Relaxed structures from a DFT study of P on Ga's site at the As core of the 90° Shockley partial in GaAs (F-43m)

They can include metastable forms and reference structures, such as a clean host or a free molecule. Learned potentials proposed many of the starting structures, and made any amorphous part.

The defect in the dipole's cell (As288Ga287P), relaxed in r2SCAN:
576
Lattice="19.6274 -19.6999 0.0151 21.968 19.6999 -0.0305 0 0 16.0337" pbc="T T T"
As 22.625 -13.535 0.007
Ga 18.005 -12.706 0.008
As 10.969 -10.278 0.015
As 17.974 -10.246 0.008
As 24.88 -10.228 0.004
Ga 20.295 -9.428 0.009
As 20.331 -6.967 0.013
As 27.206 -6.978 0.006
Ga 29.507 -6.188 0.012
Ga 8.596 -6.12 0.013
Ga 15.701 -6.144 0.003
Ga 22.649 -6.14 0.011
As 8.505 -3.663 0.014
As 15.83 -3.687 0.002
As 22.771 -3.673 0.018
Ga 3.814 -2.866 0.007
Ga 18.189 -2.87 0.01
Ga 25.1 -2.857 0.009
As 18.527 -0.425 0.012
Ga 1.112 0.417 0.011
Ga 20.842 0.427 0.002
As 28.07 2.735 0.045
As 35.449 2.824 -0.018
As 21.124 2.874 0.012
As 14.354 3.001 -0.003
Ga 23.448 3.715 0.016
Ga 16.635 3.75 0.009
As 30.568 6.04 0.015
As 16.707 6.184 0.009
As 23.572 6.166 0.008
Ga 32.92 6.923 -0.014
Ga 18.998 6.992 0.004
Ga 25.905 6.968 0.008
As 12.132 9.416 -0.015
As 19.022 9.438 -0.001
As 25.946 9.429 -0.003
Ga 14.43 10.203 0.02
Ga 21.318 10.266 -0.008
Ga 28.273 10.252 0.004
As 21.282 12.72 -0.019
As 28.248 12.718 -0.012
Ga 16.691 13.464 -0.02
Ga 23.586 13.542 -0.02
As 3.452 -0.415 0.071
As 25.352 -0.346 0.103
Ga 7.908 0.398 0.057
Ga 30.58 3.526 0.058
As 14.409 12.641 0.051
Ga 31.868 -3.022 0.172
Ga 13.884 0.618 0.276
As 32.396 -0.626 0.613
Ga 11.64 0.609 1.309
As 34.684 -0.61 1.709
Ga 12.178 -6.054 1.942
As 12.241 -3.571 1.854
As 28.652 -0.412 1.919
As 10.965 2.932 1.899
Ga 8.702 7.017 1.948
As 16.986 -16.815 1.998
Ga 19.29 -15.983 2.008
As 19.172 -13.531 2.009
As 26.045 -13.502 1.99
Ga 14.472 -12.745 2.008
Ga 21.478 -12.712 2.01
As 14.465 -10.264 2.006
As 21.44 -10.257 2.01
As 28.305 -10.251 1.991
Ga 30.615 -9.502 1.999
Ga 9.814 -9.399 2.022
Ga 16.802 -9.433 2.014
Ga 23.742 -9.43 2.012
As 30.608 -7.074 1.998
As 16.84 -6.966 2.023
As 23.766 -6.977 2.015
As 9.829 -6.905 2.012
Ga 19.177 -6.153 2.019
Ga 26.071 -6.178 2.008
As 5.029 -3.672 2.019
As 19.3 -3.693 2.03
As 26.148 -3.717 2.018
Ga 35.106 -3.022 1.977
Ga 21.634 -2.86 2.024
Ga 28.44 -2.929 1.96
Ga 14.683 -2.811 1.986
As 21.889 -0.405 2.041
Ga 17.494 0.41 2.045
Ga 39.296 0.433 1.959
As 4.238 2.873 1.996
As 17.707 2.866 2.014
As 24.574 2.9 2.041
Ga 34.171 3.576 1.986
Ga 20.006 3.701 2.022
Ga 6.492 3.756 1.96
Ga 13.207 3.82 1.975
As 27.075 6.129 2.008
As 34.096 6.071 1.985
As 13.267 6.24 2.004
As 20.121 6.155 2.011
Ga 29.429 6.922 2.03
Ga 15.572 6.982 2.013
Ga 22.426 6.991 2.013
As 15.582 9.416 2.019
As 22.47 9.447 2.001
As 29.461 9.414 2.005
Ga 17.87 10.239 2.005
Ga 24.786 10.268 1.999
As 17.837 12.685 1.994
As 24.764 12.729 1.988
Ga 20.12 13.522 1.987
Ga 27.082 13.567 1.994
As 20.014 15.975 1.968
Ga 22.293 16.815 1.97
As 21.975 19.273 1.978
Ga 32.896 -6.304 2.094
Ga 7.349 -2.792 2.06
As 15.205 -0.4 2.068
Ga 4.651 0.424 2.061
Ga 24.19 0.475 2.089
As 31.706 2.77 2.122
Ga 26.945 3.664 2.065
As 32.862 -3.874 2.192
As 7.034 -0.339 2.202
Ga 30.992 0.412 2.322
As 11.755 -0.362 3.638
Ga 35.709 0.412 3.832
Ga 11.193 -2.752 3.915
As 38.09 -0.429 3.89
Ga 9.855 3.805 3.927
As 9.843 6.237 3.945
As 20.442 -16.823 4.011
Ga 22.734 -15.993 4.018
As 15.677 -13.542 4.007
As 22.62 -13.542 4.014
Ga 18.001 -12.717 4.011
Ga 24.911 -12.718 4.01
As 10.98 -10.264 4.021
As 17.972 -10.258 4.013
As 24.866 -10.27 4.012
Ga 27.162 -9.473 4.002
Ga 13.305 -9.389 4.002
Ga 20.291 -9.44 4.015
As 20.327 -6.982 4.018
As 27.158 -7.037 4.012
As 13.324 -6.9 3.983
Ga 29.463 -6.314 3.991
Ga 22.639 -6.154 4.019
Ga 15.68 -6.11 4.025
Ga 8.676 -6.005 4.023
As 29.446 -3.888 3.964
As 36.242 -3.764 3.998
As 22.752 -3.697 4.024
As 15.775 -3.644 4.039
As 8.702 -3.496 4.028
Ga 3.792 -2.879 4.012
Ga 18.155 -2.851 4.035
Ga 25.062 -2.874 4.025
As 3.451 -0.423 4.014
As 25.31 -0.417 4.044
Ga 1.137 0.422 3.989
Ga 27.593 0.435 3.959
As 14.279 2.869 3.964
As 21.128 2.877 4.033
As 35.421 2.854 3.975
As 7.572 3 3.99
Ga 16.574 3.679 4.013
Ga 23.447 3.731 4.048
Ga 37.759 3.7 3.964
As 16.679 6.133 4.015
As 23.581 6.183 4.022
Ga 32.939 6.943 4.001
Ga 12.134 7.02 4.005
Ga 18.976 6.96 4.015
Ga 25.917 6.989 4.014
As 12.128 9.448 4.007
As 19.011 9.411 4.004
As 25.968 9.457 4.001
Ga 14.439 10.192 4.029
Ga 21.307 10.251 4.005
Ga 28.301 10.295 4.002
As 21.276 12.705 3.992
As 28.309 12.78 3.992
Ga 16.691 13.484 4.001
Ga 23.577 13.53 3.99
As 23.464 15.984 3.976
Ga 18.858 16.818 3.96
As 18.488 -0.406 4.106
Ga 14.052 0.395 4.058
Ga 20.819 0.429 4.08
As 28.132 2.841 4.059
Ga 30.565 3.611 4.12
As 30.591 6.095 4.064
As 14.427 12.62 4.057
Ga 31.67 -3.042 4.182
Ga 8.072 0.61 4.288
As 31.124 -0.633 4.656
Ga 10.309 0.602 5.331
As 28.855 -0.616 5.761
As 34.796 -0.478 5.872
Ga 39.255 0.419 5.911
As 10.935 2.927 5.91
As 16.962 -16.824 6.003
Ga 19.275 -15.996 6.012
As 19.162 -13.54 6.018
As 26.043 -13.5 6.028
Ga 14.51 -12.701 6.012
Ga 21.471 -12.721 6.02
As 21.433 -10.265 6.022
As 28.308 -10.253 6.006
As 14.486 -10.234 6.003
Ga 30.607 -9.472 6.023
Ga 9.819 -9.393 6.025
Ga 16.818 -9.423 6.016
Ga 23.734 -9.441 6.016
As 16.856 -6.963 6.015
As 23.757 -6.99 6.023
As 30.599 -7.038 6.022
As 9.83 -6.902 6.026
Ga 19.189 -6.151 6.023
Ga 26.061 -6.198 6.02
Ga 12.177 -6.052 6.008
As 5.005 -3.702 6.009
As 19.316 -3.696 6.025
As 26.13 -3.75 6.027
As 12.23 -3.566 6.009
Ga 28.429 -3.02 5.972
Ga 21.649 -2.861 6.034
Ga 35.082 -2.943 5.98
Ga 7.311 -2.812 6.011
As 4.234 2.878 6.011
As 17.683 2.864 6.03
As 24.607 2.891 6.038
Ga 13.225 3.715 5.977
Ga 19.996 3.692 6.033
Ga 26.962 3.709 6.038
Ga 34.235 3.688 6.016
Ga 6.498 3.759 6.02
As 20.116 6.15 6.023
As 13.252 6.165 5.995
As 27.072 6.166 6.025
As 34.155 6.151 6
Ga 8.707 7.007 5.967
Ga 15.552 6.953 6.018
Ga 22.424 6.987 6.025
Ga 29.418 6.976 6.043
As 15.577 9.392 6.026
As 22.466 9.441 6.012
As 29.457 9.451 6.016
Ga 17.868 10.22 6.006
Ga 24.784 10.257 6.007
As 17.843 12.666 5.992
As 24.755 12.715 5.995
Ga 20.12 13.529 5.991
Ga 27.071 13.544 5.991
As 20.015 15.987 5.968
Ga 22.296 16.825 5.977
As 21.981 19.285 5.955
Ga 32.899 -6.29 6.063
As 32.867 -3.856 6.114
Ga 14.64 -2.781 6.068
As 6.755 -0.402 6.094
As 21.971 -0.413 6.054
Ga 4.476 0.415 6.052
Ga 17.309 0.42 6.105
Ga 24.283 0.447 6.067
As 31.905 2.821 6.12
As 14.92 -0.331 6.215
Ga 32.558 0.431 6.344
As 10.201 -0.385 7.641
Ga 35.929 0.387 7.849
Ga 10.817 -2.773 7.915
As 38.228 -0.436 7.945
Ga 27.893 0.423 7.939
Ga 9.868 3.775 7.931
As 20.432 -16.825 8.02
Ga 22.723 -15.995 8.024
As 15.681 -13.531 8.02
As 22.624 -13.537 8.025
Ga 18.004 -12.708 8.025
Ga 24.906 -12.675 8.02
As 10.984 -10.25 8.032
As 17.972 -10.248 8.026
As 24.879 -10.231 8.022
Ga 13.318 -9.413 8.012
Ga 20.292 -9.431 8.027
Ga 27.182 -9.43 8.011
As 20.329 -6.972 8.031
As 27.203 -6.982 8.025
As 13.359 -6.941 7.992
Ga 29.508 -6.196 8.029
Ga 8.598 -6.116 8.031
Ga 15.708 -6.137 8.023
Ga 22.646 -6.148 8.032
As 36.241 -3.796 7.964
As 8.506 -3.659 8.033
As 15.836 -3.681 8.023
As 22.772 -3.688 8.037
As 29.562 -3.741 8.013
Ga 3.815 -2.867 8.025
Ga 18.196 -2.865 8.037
Ga 25.093 -2.86 8.036
As 18.54 -0.422 8.044
As 25.507 -0.417 7.985
Ga 1.112 0.416 8.028
Ga 20.864 0.423 8.048
As 35.445 2.825 7.998
As 7.627 2.881 8.001
As 21.136 2.873 8.036
As 28.185 2.861 8.001
As 14.35 3.003 8.016
Ga 23.465 3.711 8.042
Ga 37.757 3.711 7.989
Ga 16.631 3.753 8.031
As 30.603 6.109 8.033
As 9.836 6.21 7.967
As 16.705 6.187 8.028
As 23.579 6.165 8.03
Ga 12.133 6.988 7.994
Ga 18.997 6.995 8.024
Ga 25.909 6.979 8.034
Ga 32.942 6.961 8.007
As 12.127 9.42 8.001
As 19.021 9.44 8.018
As 25.948 9.437 8.019
Ga 14.431 10.193 8.026
Ga 21.317 10.27 8.013
Ga 28.274 10.261 8.024
As 14.412 12.626 8.046
As 21.282 12.723 8
As 28.25 12.724 8.007
Ga 16.691 13.462 7.987
Ga 23.587 13.541 8.001
As 23.479 15.997 7.986
Ga 18.858 16.799 7.971
As 3.452 -0.416 8.089
Ga 7.91 0.399 8.076
Ga 30.59 3.626 8.08
Ga 31.877 -3.032 8.175
Ga 13.883 0.62 8.302
As 32.443 -0.64 8.608
Ga 11.639 0.611 9.33
As 34.712 -0.623 9.711
As 12.244 -3.566 9.872
As 10.963 2.933 9.918
As 16.981 -16.816 10.014
Ga 19.287 -15.983 10.025
As 19.172 -13.53 10.026
As 26.044 -13.5 10.009
Ga 14.475 -12.741 10.026
Ga 21.478 -12.71 10.027
As 14.471 -10.259 10.023
As 21.444 -10.254 10.028
As 28.303 -10.247 10.013
Ga 30.611 -9.496 10.019
Ga 9.82 -9.389 10.042
Ga 16.807 -9.429 10.033
Ga 23.746 -9.423 10.03
As 30.603 -7.069 10.024
As 16.848 -6.961 10.041
As 23.779 -6.97 10.033
As 9.832 -6.898 10.03
Ga 26.083 -6.155 10.029
Ga 19.186 -6.147 10.039
Ga 12.182 -6.048 9.961
As 5.028 -3.672 10.038
As 19.32 -3.687 10.05
As 26.191 -3.698 10.036
Ga 35.126 -3.037 9.98
Ga 21.661 -2.852 10.044
Ga 28.504 -2.912 10.03
Ga 14.687 -2.807 10.005
As 28.818 -0.458 9.99
As 22.01 -0.406 10.043
Ga 24.381 0.428 10.03
Ga 39.28 0.432 9.966
As 4.237 2.873 10.014
As 17.709 2.87 10.033
As 24.642 2.877 10.03
Ga 34.154 3.577 10.002
Ga 20.009 3.702 10.037
Ga 27.015 3.665 10.043
Ga 6.491 3.757 9.979
Ga 13.204 3.825 9.992
As 27.092 6.134 10.027
As 34.106 6.077 10
As 13.264 6.244 10.021
As 20.123 6.156 10.029
Ga 8.7 7.02 9.968
Ga 15.568 6.987 10.03
Ga 22.43 6.992 10.03
As 15.578 9.421 10.036
As 22.47 9.448 10.02
As 29.466 9.429 10.026
Ga 17.866 10.242 10.02
Ga 24.788 10.264 10.024
As 17.832 12.689 10.008
As 24.764 12.727 10.011
Ga 20.116 13.526 10.003
Ga 27.082 13.567 10.015
As 20.008 15.978 9.982
Ga 22.288 16.816 9.986
As 21.964 19.273 9.99
Ga 32.904 -6.338 10.09
Ga 7.348 -2.792 10.079
As 15.211 -0.397 10.09
Ga 4.65 0.424 10.079
Ga 17.502 0.412 10.069
As 31.715 2.781 10.116
Ga 29.44 6.942 10.051
As 32.898 -3.923 10.162
As 7.033 -0.338 10.22
Ga 31.104 0.389 10.335
As 11.752 -0.362 11.657
Ga 11.192 -2.752 11.933
As 38.087 -0.43 11.906
Ga 35.703 0.407 11.86
Ga 9.854 3.806 11.945
As 20.441 -16.821 12.027
Ga 22.733 -15.99 12.035
As 15.676 -13.544 12.025
As 22.621 -13.538 12.032
Ga 18.001 -12.716 12.029
Ga 24.912 -12.711 12.028
As 10.984 -10.264 12.038
As 17.976 -10.256 12.031
As 24.87 -10.262 12.032
Ga 27.163 -9.454 12.024
Ga 13.307 -9.387 12.019
Ga 20.296 -9.435 12.033
As 20.34 -6.976 12.036
As 27.166 -7.016 12.037
As 13.327 -6.898 12
Ga 29.471 -6.289 12.03
Ga 15.684 -6.107 12.042
Ga 22.655 -6.142 12.037
Ga 8.675 -6.006 12.042
As 29.499 -3.874 12.021
As 36.24 -3.768 12.019
As 22.789 -3.686 12.041
As 8.701 -3.497 12.046
Ga 3.787 -2.878 12.029
Ga 25.108 -2.854 12.048
Ga 18.166 -2.847 12.047
As 3.445 -0.422 12.03
Ga 1.128 0.422 12.003
As 35.411 2.85 11.99
As 14.278 2.872 11.98
As 21.146 2.873 12.035
As 7.571 3 12.008
Ga 16.572 3.685 12.028
Ga 23.472 3.709 12.022
Ga 37.75 3.697 11.982
As 16.676 6.139 12.032
As 9.843 6.238 11.963
As 23.591 6.167 12.028
Ga 32.942 6.943 12.014
Ga 12.132 7.023 12.023
Ga 18.973 6.964 12.028
Ga 25.93 6.964 12.035
As 19.008 9.416 12.021
As 25.973 9.44 12.025
As 12.126 9.45 12.025
Ga 14.438 10.195 12.05
Ga 21.304 10.253 12.021
Ga 28.301 10.292 12.024
As 21.271 12.708 12.008
As 28.308 12.778 12.012
Ga 16.687 13.482 12.017
Ga 23.573 13.531 12.008
As 23.458 15.985 11.994
Ga 18.854 16.817 11.977
As 15.783 -3.641 12.055
Ga 31.759 -3.082 12.144
As 18.532 -0.405 12.112
As 25.462 -0.412 12.061
Ga 14.049 0.398 12.073
Ga 20.885 0.421 12.067
Ga 27.821 0.353 12.078
As 28.162 2.813 12.058
Ga 30.568 3.601 12.125
As 30.602 6.089 12.076
As 14.423 12.621 12.077
Ga 8.071 0.611 12.306
As 31.364 -0.704 12.512
Ga 10.308 0.602 13.349
As 29.274 -0.454 13.904
As 34.856 -0.483 13.934
Ga 39.248 0.419 13.933
As 10.936 2.926 13.926
As 16.961 -16.824 14.02
Ga 19.274 -15.993 14.029
As 19.166 -13.535 14.036
As 26.044 -13.498 14.045
Ga 14.505 -12.708 14.03
Ga 21.475 -12.712 14.037
As 21.444 -10.252 14.039
As 28.31 -10.25 14.023
As 14.484 -10.24 14.019
Ga 30.61 -9.47 14.045
Ga 9.815 -9.403 14.042
Ga 16.817 -9.424 14.033
Ga 23.747 -9.416 14.034
As 16.857 -6.964 14.031
As 23.787 -6.957 14.042
As 30.607 -7.04 14.049
As 9.828 -6.91 14.043
Ga 19.192 -6.15 14.037
Ga 12.175 -6.057 14.024
Ga 26.094 -6.13 14.044
As 5.003 -3.703 14.025
As 19.323 -3.695 14.038
As 26.229 -3.664 14.049
As 12.229 -3.569 14.025
Ga 21.66 -2.862 14.039
Ga 35.094 -2.947 14.013
Ga 7.308 -2.813 14.028
Ga 28.538 -2.818 13.983
Ga 24.327 0.452 14.033
As 4.234 2.879 14.027
As 17.687 2.865 14.037
As 24.593 2.891 14.043
Ga 26.955 3.642 14.026
Ga 13.226 3.716 13.993
Ga 20.001 3.69 14.032
Ga 34.219 3.671 14.035
Ga 6.498 3.76 14.036
As 20.116 6.148 14.032
As 34.149 6.136 14.016
As 13.253 6.166 14.011
Ga 8.708 7.01 13.984
Ga 15.551 6.959 14.037
Ga 22.426 6.978 14.029
As 22.466 9.435 14.023
As 29.455 9.432 14.035
Ga 17.866 10.223 14.024
Ga 24.783 10.252 14.021
As 17.838 12.669 14.013
As 24.753 12.711 14.01
Ga 20.116 13.53 14.009
Ga 27.069 13.543 14.008
As 20.008 15.988 13.99
Ga 22.29 16.826 13.995
As 21.976 19.286 13.973
Ga 32.906 -6.284 14.094
As 32.878 -3.856 14.145
Ga 14.64 -2.782 14.079
As 6.752 -0.403 14.11
As 22.007 -0.416 14.068
Ga 4.473 0.415 14.066
Ga 17.319 0.419 14.1
As 31.897 2.768 14.122
As 27.08 6.116 14.056
Ga 29.418 6.95 14.054
As 15.574 9.399 14.05
As 14.927 -0.331 14.222
Ga 32.588 0.378 14.31
As 10.199 -0.388 15.657
Ga 10.815 -2.776 15.93
Ga 35.949 0.39 15.905
Ga 9.87 3.774 15.946
As 20.433 -16.824 16.036
Ga 22.724 -15.994 16.04
As 15.682 -13.53 16.037
Ga 24.906 -12.673 16.035
Ga 13.307 -9.429 16.027
Ga 27.183 -9.427 16.025
As 13.351 -6.953 16.007
As 36.237 -3.796 16.002
As 29.562 -3.731 16.017
As 38.242 -0.437 15.981
P 27.653 0.345 15.969
As 7.627 2.88 16.016
Ga 37.76 3.713 16.008
As 9.838 6.209 15.982
Ga 12.136 6.984 16.012
As 23.478 15.997 16
Ga 18.857 16.798 16
